Relaxed surfaces of HfHgB (P-3m1)

Miller indices refer to the conventional cell with roughly a = 3.2 Å, c = 10.7 Å. A slab's termination, or an adsorbate's site, needn't be the most stable one. Unless it was free, the lattice is the bulk crystal's, which may come from another functional.

A (0001) slab (2 B, 2 Hf and 2 Hg atoms), relaxed in r2SCAN:
6
Lattice="3.2 0 0 -1.6 2.7713 0 0 0 23.1133" pbc="T T F"
Hg 0 1.848 7.467
Hf 0 0 9.902
B 1.6 0.924 11.544
B 0 1.848 11.569
Hf 0 0 13.212
Hg 1.6 0.924 15.646

A (11-21) slab (14 B, 14 Hf and 14 Hg atoms), relaxed in r2SCAN:
42
Lattice="5.5426 0 0 2.7713 10.7024 0 0 0 25.7051" pbc="T T F"
Hg 1.767 0.818 7.725
Hf 5.549 3.268 8
Hg 3.703 8.74 8.058
B 1.849 4.792 8.166
B 3.688 4.753 8.169
Hf 5.523 6.272 8.157
Hg 4.578 0.658 9.174
Hf 2.76 3.049 9.545
B 4.622 4.69 9.715
B 6.455 4.682 9.713
Hf 2.774 6.338 9.72
Hg 6.389 8.732 9.653
Hg 1.911 0.533 10.995
Hf 5.558 2.936 11.17
B 1.846 4.611 11.274
B 3.691 4.592 11.272
Hf 5.525 6.264 11.35
Hg 3.594 8.667 11.456
Hg 4.702 0.451 12.612
Hf 2.787 2.851 12.762
B 4.618 4.521 12.853
B 6.467 4.507 12.852
Hf 2.755 6.177 12.943
Hg 6.383 8.577 13.093
Hg 1.949 0.361 14.249
Hf 5.56 2.764 14.355
B 1.851 4.436 14.433
B 3.696 4.417 14.431
Hf 5.528 6.092 14.535
Hg 3.631 8.495 14.71
Hf 2.769 2.69 15.985
B 4.63 4.346 15.992
B 6.463 4.338 15.99
Hg 4.697 0.296 16.052
Hf 2.783 5.979 16.16
Hg 6.507 8.37 16.532
Hf 5.562 2.756 17.548
B 3.694 4.236 17.539
B 1.855 4.275 17.537
Hg 1.839 0.288 17.647
Hf 5.536 5.76 17.705
Hg 3.775 8.21 17.98

A (11-21) slab (22 B, 22 Hf and 22 Hg atoms), relaxed in r2SCAN:
66
Lattice="5.5426 0 0 2.7713 10.7024 0 0 0 32.0331" pbc="T T F"
Hg 1.745 0.945 7.586
Hf 5.556 3.429 7.94
B 1.862 4.947 8.18
B 3.704 4.9 8.183
Hf 5.541 6.426 8.246
Hg 3.684 8.849 8.162
Hg 4.537 0.747 8.901
Hf 2.768 3.133 9.471
B 4.634 4.77 9.725
B 6.472 4.759 9.722
Hf 2.791 6.414 9.81
Hg 6.433 8.834 9.778
Hg 1.841 0.549 10.766
Hf 5.564 2.942 11.084
B 1.861 4.608 11.277
B 3.705 4.589 11.275
Hf 5.55 6.252 11.45
Hg 3.67 8.646 11.629
Hg 4.622 0.361 12.242
Hf 2.792 2.767 12.666
B 4.629 4.426 12.855
B 6.478 4.409 12.854
Hf 2.779 6.07 13.045
Hg 6.448 8.469 13.259
Hg 1.885 0.183 13.919
Hf 5.557 2.573 14.239
B 1.853 4.239 14.433
B 3.702 4.221 14.433
Hf 5.544 5.879 14.63
Hg 3.677 8.277 14.916
Hg 7.412 10.694 15.496
Hf 2.775 2.385 15.819
B 4.62 4.045 16.017
B 6.465 4.027 16.016
Hf 2.768 5.686 16.214
Hg 6.444 8.079 16.537
Hg 4.637 10.497 17.117
Hf 5.541 2.192 17.403
B 3.689 3.833 17.6
B 1.841 3.85 17.6
Hf 5.528 5.498 17.794
Hg 3.658 7.888 18.114
Hg 7.409 10.305 18.774
Hf 2.764 2.001 18.988
B 6.456 3.645 19.178
B 4.607 3.662 19.179
Hf 2.751 5.304 19.367
Hg 6.463 7.711 19.791
Hg 4.644 10.127 20.404
Hf 5.535 1.819 20.583
B 1.837 3.482 20.758
B 3.682 3.463 20.756
Hf 5.521 5.129 20.949
Hg 3.701 7.522 21.267
Hf 2.751 1.658 22.223
B 0.908 3.301 22.308
B 4.613 3.312 22.311
Hg 7.423 9.94 22.255
Hf 2.774 4.939 22.562
Hg 6.548 7.324 23.132
Hf 5.544 1.645 23.788
B 3.681 3.124 23.853
B 1.838 3.171 23.851
Hg 4.629 9.925 23.871
Hf 5.529 4.642 24.093
Hg 3.797 7.126 24.447

A (10-12) slab (10 B, 10 Hf and 10 Hg atoms), relaxed in r2SCAN:
30
Lattice="3.2 0 0 0 11.9457 0 0 0 25.7367" pbc="T T F"
Hg 1.6 8.807 7.34
Hf 0 6.167 7.566
B 1.6 4.488 7.843
Hg 0 11.521 7.782
Hf 1.6 2.113 8.506
B 0 3.97 8.489
B 0 3.127 10.109
Hf 1.6 5.023 10.149
Hg 0 7.622 10.106
Hg 1.6 10.166 10.359
Hf 0 0.747 10.817
B 1.6 2.647 10.885
B 1.6 1.711 12.477
Hf 0 3.599 12.536
Hg 1.6 6.167 12.843
Hg 0 8.723 12.894
Hf 1.6 11.292 13.201
B 0 1.234 13.26
B 0 0.298 14.852
Hf 1.6 2.198 14.92
Hg 0 4.725 15.378
Hg 1.6 7.269 15.631
Hf 0 9.868 15.587
B 1.6 11.764 15.628
Hf 0 0.832 17.231
B 1.6 10.92 17.247
B 0 10.403 17.893
Hg 1.6 3.37 17.954
Hf 1.6 8.724 18.171
Hg 0 6.084 18.396

A (11-23) slab (16 B, 16 Hf and 16 Hg atoms), relaxed in r2SCAN:
48
Lattice="5.5426 0 0 2.7713 11.6198 0 0 0 26.569" pbc="T T F"
Hf 5.507 3.225 7.615
Hg 6.417 8.993 7.917
Hg 4.479 0.292 7.965
B 1.842 4.57 8.214
B 3.683 4.556 8.218
Hf 5.554 6.053 8.651
Hf 2.754 2.504 9.008
Hg 3.556 8.396 9.185
Hg 4.427 11.292 9.235
B 4.619 4.04 9.673
B 6.452 4.023 9.664
Hf 2.762 5.593 10.182
Hf 5.547 1.875 10.454
Hg 6.347 7.854 11
Hg 7.304 10.635 10.953
B 1.846 3.438 11.105
B 3.689 3.426 11.102
Hf 5.528 4.973 11.733
Hf 2.779 1.262 11.918
Hg 4.608 10.024 12.384
B 0.923 2.807 12.555
B 4.615 2.816 12.559
Hg 3.637 7.254 12.582
Hf 2.762 4.358 13.202
Hf 5.552 0.653 13.367
B 1.848 2.204 14.014
B 3.699 2.194 14.01
Hg 7.448 9.377 13.987
Hg 6.477 6.606 14.185
Hf 5.535 3.748 14.651
Hf 2.786 0.037 14.836
B 0.925 1.573 15.464
B 4.625 1.585 15.467
Hg 3.781 5.995 15.616
Hg 4.738 8.776 15.569
Hf 2.767 3.136 16.115
Hf 2.781 11.037 16.387
B 1.862 0.987 16.905
B 3.695 0.97 16.896
Hg 6.658 5.338 17.334
Hg 1.987 8.234 17.384
Hf 5.56 2.506 17.561
Hf 5.532 10.577 17.918
B 0.929 0.441 18.355
B 4.63 0.454 18.351
Hg 3.835 4.719 18.604
Hg 4.668 7.637 18.652
Hf 2.807 1.785 18.954

A (11-23) slab (24 B, 24 Hf and 24 Hg atoms), relaxed in r2SCAN:
72
Lattice="5.5426 0 0 2.7713 11.6198 0 0 0 32.3974" pbc="T T F"
Hf 5.505 3.312 7.628
Hg 4.446 0.384 7.927
Hg 6.312 9.039 7.95
B 1.842 4.646 8.249
B 3.681 4.626 8.25
Hf 5.551 6.124 8.702
Hf 2.748 2.568 9.013
Hg 4.408 11.374 9.14
Hg 3.503 8.43 9.19
B 4.618 4.097 9.699
B 6.452 4.079 9.69
Hf 2.766 5.633 10.232
Hf 5.545 1.922 10.45
Hg 7.3 10.701 10.855
B 1.845 3.472 11.126
B 3.69 3.458 11.122
Hg 6.369 7.875 11.052
Hf 5.533 4.989 11.779
Hf 2.773 1.289 11.899
Hg 4.587 10.076 12.229
B 0.924 2.813 12.57
B 4.615 2.827 12.577
Hg 3.673 7.246 12.613
Hf 2.769 4.341 13.241
Hf 5.549 0.647 13.339
Hg 7.421 9.411 13.776
B 1.848 2.18 14.026
B 3.694 2.165 14.022
Hg 6.46 6.569 14.156
Hf 5.538 3.691 14.698
Hf 5.546 11.615 14.789
Hg 4.646 8.757 15.246
B 0.923 1.504 15.472
B 4.619 1.522 15.478
Hg 3.685 5.906 15.646
Hf 2.767 3.031 16.158
Hf 2.776 10.956 16.239
Hg 7.4 8.08 16.752
B 3.694 0.845 16.92
B 1.848 0.863 16.926
Hg 6.439 5.23 17.151
Hf 5.539 2.371 17.608
Hf 5.547 10.295 17.699
Hg 4.625 7.418 18.242
B 0.924 0.187 18.371
B 4.619 0.202 18.375
Hg 3.664 4.576 18.621
Hf 2.765 1.719 19.059
Hf 2.774 9.645 19.157
Hg 1.869 6.74 19.785
B 4.619 11.173 19.828
B 6.47 11.159 19.821
Hg 0.955 3.911 20.168
Hf 5.541 1.077 20.499
Hf 5.552 8.997 20.619
Hg 4.716 6.111 21.345
B 3.697 10.514 21.271
B 7.395 10.529 21.275
Hg 3.785 3.285 21.543
Hf 2.769 0.445 21.948
Hf 2.777 8.353 22.165
B 4.633 9.908 22.707
B 6.467 9.89 22.698
Hg 2.04 5.557 23.207
Hg 1.134 2.613 23.257
Hf 2.794 11.418 23.385
Hf 5.534 7.862 23.695
B 3.701 9.34 24.148
B 7.404 9.361 24.147
Hg 4.774 4.948 24.448
Hg 3.868 1.983 24.471
Hf 5.58 10.675 24.77

A (11-22) slab (14 B, 14 Hf and 14 Hg atoms), relaxed in r2SCAN with the first 18 atoms held:
42
Lattice="5.5426 0 0 0 11.0553 0 0 0 26.5375" pbc="T T F"
Hf 0 2.552 11.258
Hg 0.924 8.484 11.38
B 1.848 4.149 11.741
B 3.695 4.127 11.734
Hg 4.619 10.848 12.095
Hf 0 5.725 12.217
Hf 2.771 2.089 12.789
Hg 3.695 8.021 12.911
B 0.924 3.664 13.265
B 4.619 3.686 13.272
Hg 1.848 10.384 13.626
Hf 2.771 5.262 13.748
Hf 0 1.626 14.321
Hg 0.924 7.558 14.443
B 1.848 3.223 14.804
B 3.695 3.201 14.797
Hg 4.619 9.921 15.158
Hf 0 4.798 15.28
Hg 1.701 1.359 7.396
Hf 5.522 3.602 8.266
B 1.842 5.037 8.772
B 3.687 4.992 8.767
Hg 4.5 0.691 8.908
Hf 5.523 6.509 9.129
Hg 3.748 8.922 9.449
Hf 2.751 3 9.723
B 0.915 4.582 10.25
B 4.621 4.594 10.259
Hg 1.756 0.174 10.487
Hf 2.784 6.201 10.632
Hf 2.759 1.149 15.906
Hg 3.786 7.176 16.05
B 0.921 2.756 16.278
B 4.628 2.769 16.288
Hf 2.792 4.351 16.814
Hg 1.794 9.483 17.089
Hf 0.02 0.841 17.408
Hg 1.043 6.659 17.63
B 3.7 2.314 17.766
B 1.855 2.358 17.771
Hf 0.02 3.749 18.271
Hg 3.841 5.991 19.142

A (11-22) slab (14 B, 14 Hf and 14 Hg atoms), relaxed in r2SCAN with the first 16 atoms held:
42
Lattice="5.5426 0 0 0 11.0553 0 0 0 25.843" pbc="T T F"
B 1.848 4.149 11.046
B 3.695 4.127 11.039
Hg 4.619 10.848 11.4
Hf 0 5.725 11.522
Hf 2.771 2.089 12.095
Hg 3.695 8.021 12.217
B 0.924 3.664 12.571
B 4.619 3.686 12.578
Hg 1.848 10.384 12.932
Hf 2.771 5.262 13.054
Hf 0 1.626 13.626
Hg 0.924 7.558 13.748
B 1.848 3.223 14.109
B 3.695 3.201 14.102
Hg 4.619 9.921 14.463
Hf 0 4.798 14.585
Hf 5.507 3.538 7.613
B 3.683 4.931 8.066
B 1.846 4.961 8.059
Hg 4.489 0.709 8.243
Hf 5.516 6.444 8.376
Hg 3.723 8.899 8.731
Hf 2.752 2.977 9.07
Hg 1.762 0.209 9.64
B 0.913 4.563 9.558
B 4.622 4.571 9.57
Hf 2.779 6.182 9.916
Hg 0.882 8.545 10.34
Hf 0.016 2.522 10.584
Hf 2.756 1.149 15.209
Hg 3.753 7.132 15.264
B 0.913 2.744 15.593
B 4.623 2.762 15.595
Hf 2.79 4.333 16.131
Hg 1.97 9.5 16.458
Hf 5.528 0.818 16.757
Hg 1.096 6.619 17.017
B 1.847 2.346 17.078
B 3.686 2.313 17.073
Hf 5.54 3.737 17.588
Hg 4.742 9.094 17.769
Hg 3.899 6.165 18.326

A (22-43) slab (28 B, 28 Hf and 28 Hg atoms), relaxed in r2SCAN with the first 34 atoms held:
84
Lattice="5.5426 0 0 2.7713 21.7017 0 0 0 26.9369" pbc="T T F"
Hg 4.619 11.17 11.401
B 3.695 4.441 11.515
B 1.848 4.464 11.521
Hg 3.695 19.436 11.635
Hf 5.543 6.068 11.885
Hf 2.771 13.51 11.932
Hg 4.619 0.142 12.181
B 4.619 15.137 12.301
B 6.466 15.115 12.296
Hg 3.695 8.408 12.415
Hf 2.771 2.482 12.712
Hf 2.771 16.742 12.665
Hg 1.848 10.816 12.961
B 0.924 4.087 13.076
B 4.619 4.11 13.081
Hg 6.466 19.082 13.195
Hf 2.771 5.715 13.445
Hf 5.543 13.156 13.492
Hg 4.619 21.49 13.741
B 3.695 14.761 13.856
B 7.39 14.784 13.861
Hg 6.466 8.055 13.976
Hf 5.543 16.388 14.225
Hf 5.543 2.128 14.272
Hg 4.619 10.462 14.522
B 3.695 3.733 14.636
B 1.848 3.756 14.641
Hg 3.695 18.728 14.756
Hf 5.543 5.361 15.005
Hf 2.771 12.802 15.052
Hg 7.39 21.136 15.302
B 4.619 14.43 15.422
B 6.466 14.407 15.416
Hg 3.695 7.701 15.536
Hg 1.723 1.352 7.379
Hf 5.518 3.626 8.107
Hg 4.479 11.882 8.274
B 1.84 5.098 8.497
B 3.677 5.055 8.496
Hf 5.517 6.58 8.713
Hg 4.51 0.798 8.947
Hg 3.69 9.006 8.907
Hf 2.78 14.342 8.867
B 4.627 15.826 9.273
B 6.474 15.781 9.272
Hf 2.761 17.311 9.528
Hf 2.746 3.145 9.605
Hg 1.766 11.532 9.602
Hg 6.519 19.734 9.676
B 0.908 4.769 10.004
B 4.619 4.779 10.014
Hf 2.773 6.412 10.267
Hf 5.529 13.869 10.351
Hg 6.447 8.837 10.486
Hg 1.755 0.395 10.554
B 3.694 15.466 10.78
B 7.401 15.476 10.786
Hf 5.567 17.112 11.051
Hf 5.548 2.815 11.179
Hf 2.766 16.055 15.758
Hf 2.747 1.758 15.886
B 0.912 3.395 16.151
B 4.62 3.404 16.157
Hg 6.559 18.476 16.383
Hg 1.867 10.034 16.451
Hf 2.785 5.001 16.586
Hf 5.541 12.458 16.67
B 1.863 14.102 16.932
B 3.695 14.092 16.923
Hg 1.006 7.339 17.335
Hf 5.567 15.725 17.332
Hg 4.566 20.838 17.261
Hf 5.553 1.56 17.409
B 3.687 3.045 17.664
B 1.84 3.089 17.665
Hg 4.624 9.864 18.03
Hg 3.804 18.073 17.99
Hf 5.534 4.529 18.07
Hf 2.797 12.29 18.224
B 4.637 13.816 18.441
B 6.474 13.772 18.44
Hg 3.835 6.988 18.663
Hf 2.796 15.245 18.83
Hg 6.59 17.519 19.558

A (22-43) slab (28 B, 28 Hf and 28 Hg atoms), relaxed in r2SCAN:
84
Lattice="5.5426 0 0 2.7713 21.7017 0 0 0 25.8756" pbc="T T F"
Hf 5.356 3.436 7.391
B 1.7 4.886 7.698
B 3.537 4.869 7.707
Hg 3.375 19.802 7.746
Hf 5.381 6.393 7.876
Hg 3.616 8.877 8.103
Hg 4.584 11.673 8.1
Hg 4.396 0.701 8.275
Hf 2.906 14.146 8.599
Hf 2.613 3.024 8.907
B 6.587 15.592 8.948
B 4.747 15.632 8.953
Hf 2.887 17.133 9.07
B 0.767 4.638 9.232
B 4.474 4.649 9.242
Hg 6.246 19.551 9.157
Hf 2.624 6.275 9.426
Hg 1.867 11.366 9.474
Hg 6.311 8.692 9.632
Hg 1.678 0.354 9.805
Hf 5.658 13.733 10.107
Hf 5.415 2.723 10.456
B 3.815 15.346 10.471
B 1.982 15.361 10.471
Hf 5.675 17.003 10.669
B 1.706 4.38 10.77
B 3.551 4.365 10.769
Hf 5.39 6.017 11.04
Hg 3.622 19.37 11.005
Hg 4.755 11.014 11.266
Hg 3.52 8.405 11.416
Hg 4.532 0.051 11.535
Hf 2.915 13.418 11.7
Hf 2.646 2.434 12.019
B 4.751 15.077 12.006
B 6.594 15.06 12.001
B 0.789 4.082 12.318
B 4.481 4.094 12.322
Hf 2.882 16.711 12.298
Hf 2.625 5.733 12.611
Hg 6.506 19.106 12.727
Hg 2.007 10.744 12.847
Hg 6.307 8.126 13.029
Hg 4.579 21.466 13.148
Hf 5.689 13.137 13.265
Hf 5.432 2.16 13.577
B 1.982 14.788 13.557
B 3.833 14.777 13.553
B 1.72 3.811 13.874
B 3.563 3.794 13.87
Hf 5.667 16.436 13.857
Hf 5.399 5.453 14.176
Hg 3.782 18.82 14.341
Hg 4.794 10.465 14.46
Hg 3.559 7.856 14.61
Hf 2.923 12.854 14.835
Hg 7.463 21.202 14.871
B 4.763 14.506 15.107
B 6.608 14.491 15.106
Hf 2.639 1.868 15.206
B 0.789 3.51 15.405
B 4.499 3.525 15.405
Hf 2.899 16.147 15.419
Hf 2.656 5.137 15.768
Hg 6.636 18.516 16.071
Hg 2.003 10.179 16.243
Hg 6.447 7.505 16.402
Hf 5.69 12.596 16.449
B 2.004 14.232 16.643
B 3.84 14.222 16.633
Hg 4.839 21.021 16.719
Hf 5.427 1.738 16.805
B 3.567 3.239 16.923
B 1.727 3.278 16.927
Hf 5.701 15.846 16.969
Hf 5.408 4.724 17.277
Hg 3.918 18.17 17.601
Hg 3.73 7.197 17.775
Hg 4.698 9.993 17.773
Hf 2.933 12.477 17.999
Hg 7.71 20.77 18.129
B 4.777 14.001 18.168
B 6.613 13.984 18.178
Hf 2.958 15.435 18.484

A (22-41) slab (26 B, 26 Hf and 26 Hg atoms), relaxed in r2SCAN:
78
Lattice="5.5426 0 0 2.7713 21.2246 0 0 0 25.1843" pbc="T T F"
Hg 1.786 0.969 7.649
Hg 3.72 8.947 7.725
Hf 5.549 3.447 7.806
Hf 5.531 6.455 7.824
B 3.693 4.936 7.908
B 1.854 4.978 7.901
Hg 3.711 19.46 8.32
Hg 1.916 11.589 8.432
Hf 5.561 14.028 8.592
Hf 5.538 17.029 8.596
B 3.696 15.516 8.692
B 7.405 15.564 8.69
Hg 4.586 0.889 9.092
Hg 6.382 8.979 9.228
Hf 2.761 3.293 9.36
Hf 2.778 6.598 9.386
B 0.917 4.936 9.45
B 4.626 4.944 9.453
Hg 4.686 11.479 9.859
Hg 6.398 19.566 9.937
Hf 2.777 13.875 10.144
B 4.628 15.534 10.239
B 6.464 15.52 10.239
Hf 2.776 17.181 10.163
Hg 1.908 0.853 10.916
Hf 5.557 3.261 10.986
B 1.847 4.936 11.012
B 3.692 4.92 11.011
Hf 5.523 6.587 11.013
Hg 3.629 9.024 11.037
Hg 1.933 11.471 11.796
Hf 5.558 13.86 11.79
B 3.695 15.515 11.8
B 7.392 15.535 11.8
Hf 5.529 17.188 11.789
Hg 3.608 19.586 11.801
Hg 4.697 0.856 12.519
Hf 2.785 3.249 12.581
B 0.926 4.908 12.593
B 4.617 4.921 12.592
Hf 2.758 6.579 12.603
Hg 6.388 8.973 12.665
Hg 4.706 11.467 13.383
Hf 2.785 13.865 13.396
B 4.619 15.538 13.384
B 6.464 15.517 13.384
Hf 2.756 17.193 13.394
Hg 6.381 19.582 13.389
Hg 1.914 0.805 14.148
Hf 5.562 3.241 14.172
B 1.85 4.909 14.174
B 3.696 4.893 14.172
Hf 5.528 6.567 14.198
Hg 3.635 8.975 14.269
B 3.686 15.519 14.946
B 7.392 15.533 14.946
Hf 5.538 13.872 15.021
Hf 5.537 17.178 15.04
Hg 1.916 11.487 15.248
Hg 3.628 19.574 15.325
B 0.917 4.884 15.731
B 4.626 4.892 15.734
Hf 2.764 3.23 15.798
Hf 2.782 6.535 15.824
Hg 4.703 0.849 15.956
Hg 6.499 8.939 16.092
B 4.618 15.537 16.493
B 6.452 15.489 16.494
Hf 2.776 14.024 16.588
Hf 2.752 17.025 16.592
Hg 6.398 19.463 16.752
Hg 4.603 11.593 16.864
B 1.85 4.892 17.277
B 3.689 4.85 17.283
Hf 5.554 3.374 17.36
Hf 5.536 6.381 17.379
Hg 1.822 0.881 17.459
Hg 3.757 8.859 17.535

A (10-14) slab (12 B, 12 Hf and 12 Hg atoms), relaxed in r2SCAN:
36
Lattice="3.2 0 0 0 15.3252 0 0 0 27.2472" pbc="T T F"
Hg 1.6 0.6 7.488
Hf 0 2.75 8.827
B 0 5.167 8.997
Hf 1.6 6.843 9.221
Hg 0 13.788 9.245
B 1.6 4.475 9.439
Hg 0 9.383 9.617
Hf 1.6 0.656 10.564
B 1.6 3.137 10.681
Hg 1.6 11.682 10.922
B 0 2.429 11.247
Hf 0 4.91 11.337
Hg 1.6 7.319 12.097
B 0 1.022 12.436
Hf 0 13.863 12.36
Hg 0 9.616 12.927
B 1.6 0.322 13.02
Hf 1.6 2.784 13.121
Hf 1.6 11.83 14.126
B 1.6 14.292 14.228
Hg 0 4.998 14.32
B 0 13.592 14.811
Hf 0 0.751 14.888
Hg 1.6 7.295 15.15
Hf 0 9.704 15.91
B 0 12.185 16
Hg 1.6 2.932 16.325
B 1.6 11.477 16.566
Hf 1.6 13.958 16.683
Hg 0 5.23 17.63
B 1.6 10.139 17.808
Hg 0 0.826 18.002
Hf 1.6 7.771 18.026
B 0 9.447 18.25
Hf 0 11.864 18.421
Hg 1.6 14.014 19.759

A (11-20) slab (14 B, 14 Hf and 14 Hg atoms), relaxed in r2SCAN:
42
Lattice="5.5426 0 0 0 10.5821 0 0 0 24.6" pbc="T T F"
Hg 4.604 1.333 7.357
Hg 0.938 9.249 7.357
Hf 2.782 3.784 7.52
Hf 2.761 6.798 7.52
B 0.92 5.264 7.614
B 4.622 5.318 7.614
Hg 1.863 1.239 8.836
Hg 3.68 9.343 8.836
Hf 5.532 3.63 9.073
Hf 0.01 6.952 9.073
B 1.853 5.298 9.159
B 3.689 5.284 9.159
Hg 4.591 1.189 10.653
Hf 2.781 3.626 10.712
B 0.923 5.283 10.718
B 4.619 5.299 10.718
Hf 2.762 6.956 10.712
Hg 0.952 9.393 10.653
Hg 1.849 1.223 12.3
Hf 0.004 3.619 12.3
B 1.844 5.298 12.3
B 3.698 5.284 12.3
Hf 5.539 6.963 12.3
Hg 3.693 9.359 12.3
Hg 4.591 1.189 13.947
Hf 2.781 3.626 13.888
B 0.923 5.283 13.882
B 4.619 5.299 13.882
Hf 2.762 6.956 13.888
Hg 0.952 9.393 13.947
B 1.853 5.298 15.441
B 3.689 5.284 15.441
Hf 5.532 3.63 15.527
Hf 0.01 6.952 15.527
Hg 1.863 1.239 15.764
Hg 3.68 9.343 15.764
B 0.92 5.264 16.986
B 4.622 5.318 16.986
Hf 2.782 3.784 17.08
Hf 2.761 6.798 17.08
Hg 4.604 1.333 17.243
Hg 0.938 9.249 17.243

A (11-23) slab (16 B, 16 Hf and 16 Hg atoms), relaxed in r2SCAN with the first 22 atoms held:
48
Lattice="5.5426 0 0 2.7713 11.6198 0 0 0 28.5512" pbc="T T F"
Hg 7.39 10.761 11.871
B 1.848 3.507 12.095
B 3.695 3.486 12.085
Hg 6.466 7.852 12.309
Hf 5.543 5.006 12.775
Hf 2.771 1.326 12.862
Hg 4.619 10.1 13.328
B 0.924 2.825 13.542
B 4.619 2.846 13.552
Hg 3.695 7.191 13.766
Hf 2.771 4.345 14.232
Hf 5.543 0.665 14.32
Hg 7.39 9.439 14.786
B 1.848 2.185 15.009
B 3.695 2.164 14.999
Hg 6.466 6.53 15.223
Hf 5.543 3.684 15.689
Hf 2.771 0.005 15.777
Hg 4.619 8.778 16.243
B 0.924 1.503 16.456
B 4.619 1.524 16.466
Hg 3.695 5.869 16.68
Hg 1.712 1.323 7.437
Hf 5.54 3.453 8.573
Hg 4.532 0.525 8.918
B 3.688 4.732 9.262
B 1.843 4.784 9.273
Hf 5.521 6.196 9.826
Hf 2.739 2.646 9.95
Hg 4.528 11.326 10.343
Hg 3.693 8.509 10.425
B 4.624 4.138 10.689
B 6.458 4.133 10.681
Hf 2.786 5.689 11.266
Hf 5.557 1.965 11.425
Hf 2.757 3.045 17.126
Hf 2.756 10.941 17.285
B 1.856 0.878 17.87
B 3.69 0.873 17.862
Hg 7.392 8.121 18.126
Hg 6.557 5.304 18.209
Hf 5.575 2.364 18.602
Hf 5.564 10.435 18.725
B 0.928 0.226 19.278
B 4.626 0.279 19.289
Hg 3.782 4.486 19.634
Hf 2.774 1.558 19.978
Hg 1.059 3.688 21.114

A (21-30) slab (20 B, 20 Hf and 20 Hg atoms), relaxed in r2SCAN:
60
Lattice="8.4664 0 0 0 10.5821 0 0 0 25.1253" pbc="T T F"
Hg 0.614 9.326 7.546
B 0.785 5.349 7.648
Hf 2.476 3.857 7.859
Hf 2.443 6.896 7.905
Hg 4.195 1.354 8.097
B 4.239 5.4 8.344
Hg 6.019 9.329 8.435
B 5.982 5.348 8.671
Hg 1.13 1.364 8.772
Hf 7.867 3.852 8.791
Hf 7.867 6.908 8.82
B 1.265 5.371 9.331
Hg 3.06 9.414 9.473
B 3.044 5.344 9.686
Hf 4.85 3.672 9.921
Hg 6.767 1.288 9.95
Hf 4.85 7.003 9.979
B 6.644 5.357 10.329
B 8.46 5.326 10.641
Hg 8.452 9.388 10.656
Hf 1.816 3.657 10.974
Hf 1.808 6.994 11.039
Hg 3.593 1.209 11.256
B 3.64 5.32 11.372
B 5.445 5.303 11.706
Hg 5.416 9.401 11.769
Hf 7.265 3.642 11.986
Hf 7.246 6.976 12.056
Hg 0.598 1.229 12.28
B 0.6 5.305 12.385
B 2.423 5.277 12.741
Hg 2.426 9.353 12.846
Hf 4.244 3.606 13.069
Hf 4.225 6.94 13.139
Hg 6.074 1.181 13.357
B 6.045 5.279 13.42
B 7.85 5.262 13.753
Hg 7.898 9.373 13.869
Hf 1.215 3.588 14.086
Hf 1.208 6.925 14.152
Hg 3.038 1.194 14.469
B 3.03 5.256 14.484
B 4.846 5.225 14.796
Hf 6.64 3.579 15.146
Hf 6.64 6.91 15.205
Hg 4.723 9.294 15.175
B 8.446 5.238 15.439
Hg 8.43 1.168 15.652
B 1.759 5.211 15.795
Hf 3.623 3.674 16.306
Hf 3.623 6.73 16.335
Hg 1.894 9.218 16.354
B 5.508 5.235 16.454
Hg 5.471 1.253 16.69
B 7.252 5.182 16.781
Hg 7.295 9.228 17.029
Hf 0.58 3.686 17.22
Hf 0.548 6.725 17.266
B 2.239 5.233 17.478
Hg 2.409 1.256 17.579

A (01-15) slab (14 B, 14 Hf and 14 Hg atoms), relaxed in r2SCAN:
42
Lattice="3.2 0 0 -1.6 17.435 0 0 0 27.6154" pbc="T T F"
Hg 0 7.038 7.682
Hf 0 4.13 8.536
B 0 1.701 8.787
Hf 1.6 0.042 9.184
B 1.6 2.397 9.215
Hg 1.6 9.304 9.195
Hg 0 14.345 9.303
Hf 1.6 6.255 10.065
B 1.6 3.813 10.381
Hg 0 11.544 10.575
B 0 4.55 10.918
Hf 0 2.076 11.144
Hg 1.6 16.478 11.489
Hf 0 8.541 11.645
B 0 6.086 11.967
Hg 1.6 13.649 12.331
B 1.6 6.824 12.511
Hf 1.6 4.367 12.782
Hf 1.6 10.813 13.222
B 1.6 8.344 13.541
Hg 1.6 1.446 13.585
Hg 0 15.989 14.03
B 0 9.091 14.074
Hf 0 6.622 14.393
Hf 0 13.068 14.834
B 0 10.611 15.105
Hg 0 3.786 15.285
B 1.6 11.349 15.648
Hf 1.6 8.894 15.97
Hg 0 0.957 16.127
Hf 1.6 15.359 16.472
B 1.6 12.885 16.698
Hg 1.6 5.891 17.04
B 0 13.622 17.234
Hf 0 11.18 17.55
Hg 1.6 3.09 18.312
Hg 0 8.131 18.421
B 0 15.038 18.401
Hf 0 17.393 18.431
B 1.6 15.734 18.829
Hf 1.6 13.305 19.079
Hg 1.6 10.397 19.933

A (01-15) slab (20 B, 20 Hf and 20 Hg atoms), relaxed in r2SCAN:
60
Lattice="3.2 0 0 -1.6 17.435 0 0 0 32.6614" pbc="T T F"
Hg 0 7.065 7.596
Hf 0 4.132 8.456
B 0 1.695 8.77
Hf 1.6 0.052 9.236
B 1.6 2.412 9.172
Hg 1.6 9.362 9.151
Hg 0 14.373 9.376
Hf 1.6 6.298 9.964
B 1.6 3.857 10.304
Hg 0 11.614 10.655
B 0 4.6 10.831
Hf 0 2.133 11.108
Hf 0 8.621 11.59
Hg 1.6 16.509 11.589
B 0 6.147 11.858
B 1.6 6.885 12.402
Hg 1.6 13.709 12.506
Hf 1.6 4.428 12.701
Hf 1.6 10.863 13.287
Hg 1.6 1.421 13.499
B 1.6 8.388 13.471
B 0 9.113 14.041
Hg 0 15.922 14.225
Hf 0 6.654 14.271
Hf 0 13.05 15.04
Hg 0 3.696 15.117
B 0 10.583 15.16
B 1.6 11.296 15.754
Hf 1.6 8.836 15.921
Hg 0 0.678 15.951
Hg 1.6 5.93 16.711
Hf 1.6 15.207 16.74
B 1.6 12.746 16.908
Hg 1.6 2.911 17.545
B 0 13.46 17.502
Hf 0 10.993 17.621
Hg 0 8.12 18.436
Hf 0 17.388 18.39
B 0 14.929 18.621
Hg 0 5.186 19.162
B 1.6 15.654 19.19
Hf 1.6 13.179 19.374
Hf 0 2.179 19.96
Hg 1.6 10.334 20.156
B 1.6 17.158 20.259
B 1.6 0.46 20.803
Hg 1.6 7.533 21.072
Hf 0 15.422 21.071
Hf 1.6 4.474 21.553
B 1.6 2.007 21.831
Hg 0 12.428 22.007
B 0 2.751 22.357
Hf 0 0.31 22.698
Hg 0 9.67 23.285
Hf 0 6.555 23.425
B 0 4.195 23.49
Hg 1.6 14.681 23.511
B 1.6 4.913 23.891
Hf 1.6 2.475 24.205
Hg 0 16.978 25.066
